Relaxed point defects in Sc4Ta4Hf8C15 (P2/c)

Each is one defect in a periodic cell, named by the atoms that it adds and removes. Nearby atoms may have rearranged, and its site needn't be the most stable one. Unless it was free, the lattice is the bulk crystal's, which may come from another functional.

O in place of one C atom (C59Hf32OSc16Ta16), relaxed in r2SCAN:
124
Lattice="0.4971 6.4816 -5.5925 0.9942 0 -11.185 -19.4542 0 -22.3511" pbc="T T T"
Sc -16.791 5.724 -36.63
Sc -16.986 4.119 -33.951
C -15.744 5.661 -32.84
Ta -14.616 4.059 -31.81
Sc -17.222 2.378 -31.148
Sc -17.299 5.736 -31.047
C -13.426 5.672 -30.758
C -16.013 0.823 -30.061
C -16.014 4.036 -30.062
Hf -12.141 4.047 -29.71
Ta -14.864 2.424 -29.009
Ta -14.83 5.673 -29.013
C -10.888 5.671 -28.658
Sc -17.485 4.1 -28.358
Sc -17.547 0.751 -28.249
C -13.675 0.809 -27.966
C -13.671 4.054 -27.968
C -16.25 2.439 -27.26
C -16.261 5.668 -27.247
Hf -12.391 2.432 -26.912
Hf -12.384 5.669 -26.913
C -8.36 5.671 -26.555
Ta -15.084 0.803 -26.21
Ta -15.115 4.056 -26.218
C -11.137 0.809 -25.862
C -11.139 4.052 -25.862
Sc -17.734 2.374 -25.558
C -13.918 2.429 -25.168
C -13.923 5.672 -25.167
Hf -9.87 2.43 -24.81
Hf -9.87 5.671 -24.81
C -16.505 4.046 -24.466
C -16.497 0.822 -24.448
Hf -12.631 0.811 -24.115
Hf -12.637 4.051 -24.117
C -8.608 4.051 -23.759
Ta -15.36 2.428 -23.429
Ta -15.327 5.678 -23.411
C -11.387 2.429 -23.066
C -11.385 5.672 -23.065
Sc -18.03 0.742 -22.678
Hf -7.348 2.43 -22.707
Hf -7.348 5.671 -22.708
C -14.172 0.809 -22.371
C -14.168 4.052 -22.375
Hf -10.118 0.81 -22.013
Hf -10.118 4.051 -22.014
C -16.776 2.43 -21.661
C -6.079 4.052 -21.655
Hf -12.889 2.432 -21.322
Hf -12.88 5.67 -21.318
C -8.857 2.43 -20.962
C -8.857 5.67 -20.962
Ta -15.582 0.803 -20.623
Hf -4.835 5.67 -20.607
C -11.634 0.809 -20.269
C -11.636 4.052 -20.269
Hf -7.596 0.81 -19.912
Hf -7.596 4.051 -19.911
C -14.414 2.428 -19.58
C -3.546 4.052 -19.55
Hf -10.367 2.43 -19.218
Hf -10.367 5.671 -19.217
C -6.327 2.429 -18.859
C -6.329 5.672 -18.86
Hf -13.129 0.812 -18.524
Ta -2.387 5.678 -18.514
C -9.106 0.81 -18.166
C -9.106 4.051 -18.166
Hf -5.083 0.811 -17.81
Hf -5.077 4.051 -17.808
C -11.884 2.429 -17.473
C -1.209 4.046 -17.459
Hf -7.845 2.43 -17.115
Hf -7.845 5.671 -17.115
C -3.797 2.429 -16.756
C -3.792 5.672 -16.758
Sc 0.071 5.724 -16.48
Hf -10.616 0.81 -16.421
Hf -10.616 4.05 -16.421
C -6.578 0.809 -16.063
C -6.576 4.052 -16.063
Ta -2.631 0.803 -15.715
Ta -2.6 4.056 -15.707
C -9.354 2.43 -15.37
Hf -5.323 2.432 -15.013
Hf -5.331 5.669 -15.012
C -1.464 2.439 -14.665
C -1.453 5.668 -14.678
Hf -8.093 0.81 -14.319
Hf -8.093 4.05 -14.318
C -4.04 0.809 -13.959
C -4.044 4.054 -13.957
Sc -0.229 4.1 -13.566
C -6.824 2.429 -13.267
C -6.826 5.671 -13.267
Ta -2.85 2.424 -12.915
Ta -2.884 5.673 -12.911
C -9.603 0.81 -12.574
C 1.123 5.655 -12.625
Hf -5.58 0.812 -12.216
Hf -5.574 4.047 -12.215
C -1.702 0.823 -11.864
C -1.7 4.036 -11.863
C -4.295 2.428 -11.16
C -4.288 5.672 -11.167
Sc -0.416 5.736 -10.878
Sc -0.493 2.378 -10.777
C -7.074 0.809 -10.471
Ta -3.126 0.803 -10.116
Ta -3.098 4.059 -10.115
O 0.87 0.844 -9.787
Hf -5.819 2.432 -9.418
C -1.932 2.43 -9.079
C -1.97 5.661 -9.085
C -4.536 0.809 -8.369
Sc -0.678 0.742 -8.061
Sc -0.728 4.119 -7.974
Ta -3.349 2.428 -7.311
C 0.617 5.655 -6.949
C -2.212 0.822 -6.292
Sc -0.975 2.374 -5.182
C 0.373 0.849 -4.194
Sc -1.161 0.751 -2.491
